Relaxed surfaces of Mn2Fe21B6 (Fm-3m)

Miller indices refer to the conventional cell with roughly a = 10.6 Å. A slab's termination, or an adsorbate's site, needn't be the most stable one. Unless it was free, the lattice is the bulk crystal's, which may come from another functional.

A (111) slab with CH3 added as an adsorbate (B12CFe42H3Mn4, net moment 77.4 μB), relaxed in RPBE with the first 29 atoms held:
62
Lattice="7.5576 0 0 -3.7788 6.5451 0 0 0 25.1779" pbc="T T F"
Fe 2.032 1.173 5.969
Fe 5.525 1.173 5.969
Fe 3.779 4.198 5.969
Fe 0 2.766 6.19
Fe -1.384 5.162 6.19
Fe 1.384 5.162 6.19
B 3.779 0.183 6.524
B 2.048 3.181 6.524
B 5.509 3.181 6.524
Mn 0 0 6.795
Fe 3.779 2.182 7.322
Fe 0 4.363 8.191
Fe 2.488 0.062 8.264
Fe 5.069 0.062 8.264
Fe 1.298 2.124 8.264
Fe 6.26 2.124 8.264
Fe 2.588 4.359 8.264
Fe 4.969 4.359 8.264
Fe 0 0 9.205
Mn 3.779 2.182 9.799
B 0 1.96 9.961
B -2.081 5.565 9.961
B 2.081 5.565 9.961
Fe -1.29 3.618 10.36
Fe 1.29 3.618 10.36
Fe 0 5.853 10.36
Fe 1.773 1.023 10.62
Fe 5.785 1.023 10.62
Fe 3.779 4.498 10.62
Fe 0 2.048 12.059
Fe -2.004 5.521 12.059
Fe 2.005 5.521 12.059
Fe 3.779 0.696 12.321
Fe 2.492 2.925 12.321
Fe 5.066 2.924 12.321
B 1.695 0.978 12.714
B 5.863 0.978 12.714
B 3.779 4.588 12.714
Mn 0 4.363 12.867
Fe 0 0 13.467
Fe -1.197 2.179 14.416
Fe 1.198 2.18 14.416
Fe -2.489 4.418 14.416
Fe 2.49 4.418 14.417
Fe -1.292 6.492 14.416
Fe 1.292 6.491 14.416
Fe 3.779 2.181 14.495
Fe 0 4.363 15.351
Mn -3.779 6.544 15.858
B -1.726 3.366 16.137
B 1.727 3.366 16.137
B 0 6.357 16.137
Fe 2.439 1.408 16.535
Fe 5.119 1.408 16.535
Fe 3.779 3.73 16.535
Fe 0 2.315 16.664
Fe -1.772 5.387 16.665
Fe 1.773 5.387 16.665
C 3.779 2.182 18.146
H 2.889 1.67 18.588
H 4.668 1.67 18.59
H 3.778 3.211 18.584

A (111) slab with CH3 added as an adsorbate (B12CFe42H3Mn4, net moment 77.2 μB), relaxed in RPBE with the first 29 atoms held:
62
Lattice="7.5576 0 0 -3.7788 6.5451 0 0 0 25.1779" pbc="T T F"
Fe 2.032 1.173 5.969
Fe 5.525 1.173 5.969
Fe 3.779 4.198 5.969
Fe 0 2.766 6.19
Fe -1.384 5.162 6.19
Fe 1.384 5.162 6.19
B 3.779 0.183 6.524
B 2.048 3.181 6.524
B 5.509 3.181 6.524
Mn 0 0 6.795
Fe 3.779 2.182 7.322
Fe 0 4.363 8.191
Fe 2.488 0.062 8.264
Fe 5.069 0.062 8.264
Fe 1.298 2.124 8.264
Fe 6.26 2.124 8.264
Fe 2.588 4.359 8.264
Fe 4.969 4.359 8.264
Fe 0 0 9.205
Mn 3.779 2.182 9.799
B 0 1.96 9.961
B -2.081 5.565 9.961
B 2.081 5.565 9.961
Fe -1.29 3.618 10.36
Fe 1.29 3.618 10.36
Fe 0 5.853 10.36
Fe 1.773 1.023 10.62
Fe 5.785 1.023 10.62
Fe 3.779 4.498 10.62
Fe 0 2.049 12.052
Fe -2.005 5.52 12.052
Fe 2.006 5.522 12.056
Fe 3.783 0.702 12.329
Fe 2.499 2.926 12.329
Fe 5.069 2.927 12.335
B 1.697 0.98 12.709
B 5.863 0.981 12.718
B 3.781 4.587 12.718
Mn 0.005 4.366 12.875
Fe 0.003 0.002 13.465
Fe -1.178 2.185 14.413
Fe 1.194 2.192 14.393
Fe -2.475 4.432 14.413
Fe 2.482 4.431 14.41
Fe -1.283 6.483 14.393
Fe 1.299 6.479 14.41
Fe 3.792 2.189 14.581
Fe 0.019 4.374 15.345
Mn 3.75 6.529 15.87
B -1.744 3.356 16.136
B 1.745 3.382 16.128
B 0.023 6.365 16.128
Fe 2.342 1.352 16.408
Fe 5.26 1.321 16.478
Fe 3.774 3.895 16.478
Fe 0.011 2.366 16.697
Fe -1.724 5.372 16.697
Fe 1.738 5.367 16.873
C 2.02 5.53 18.871
H 2.927 6.053 19.192
H 2.032 4.502 19.267
H 1.137 6.054 19.267

A (111) slab with CH3 added as an adsorbate (B12CFe42H3Mn4, net moment 77.2 μB), relaxed in RPBE with the first 29 atoms held:
62
Lattice="7.5576 0 0 -3.7788 6.5451 0 0 0 25.1779" pbc="T T F"
Fe 2.032 1.173 5.969
Fe 5.525 1.173 5.969
Fe 3.779 4.198 5.969
Fe 0 2.766 6.19
Fe -1.384 5.162 6.19
Fe 1.384 5.162 6.19
B 3.779 0.183 6.524
B 2.048 3.181 6.524
B 5.509 3.181 6.524
Mn 0 0 6.795
Fe 3.779 2.182 7.322
Fe 0 4.363 8.191
Fe 2.488 0.062 8.264
Fe 5.069 0.062 8.264
Fe 1.298 2.124 8.264
Fe 6.26 2.124 8.264
Fe 2.588 4.359 8.264
Fe 4.969 4.359 8.264
Fe 0 0 9.205
Mn 3.779 2.182 9.799
B 0 1.96 9.961
B -2.081 5.565 9.961
B 2.081 5.565 9.961
Fe -1.29 3.618 10.36
Fe 1.29 3.618 10.36
Fe 0 5.853 10.36
Fe 1.773 1.023 10.62
Fe 5.785 1.023 10.62
Fe 3.779 4.498 10.62
Fe -0.001 2.046 12.058
Fe -2.004 5.524 12.056
Fe 2.001 5.519 12.05
Fe 3.776 0.69 12.329
Fe 2.494 2.919 12.316
Fe 5.069 2.921 12.323
B 1.698 0.977 12.722
B 5.856 0.978 12.719
B 3.779 4.586 12.708
Mn -0.005 4.358 12.885
Fe 3.771 6.543 13.464
Fe -1.19 2.179 14.421
Fe 1.19 2.178 14.419
Fe -2.48 4.41 14.401
Fe 2.475 4.416 14.387
Fe -1.313 6.492 14.447
Fe 1.271 6.466 14.406
Fe 3.756 2.169 14.529
Fe -0.007 4.339 15.366
Mn 7.536 0.006 15.85
B 1.747 3.351 16.109
B -1.701 3.35 16.163
B -0.033 6.374 16.162
Fe 5.139 1.393 16.444
Fe 3.79 3.788 16.44
Fe 2.278 1.34 16.659
Fe -1.769 5.35 16.698
Fe 1.741 5.375 16.665
Fe 0.055 2.312 16.815
C 1.044 1.718 18.565
H 2.092 1.398 18.778
H 0.398 0.974 19.047
H 0.941 2.693 19.071
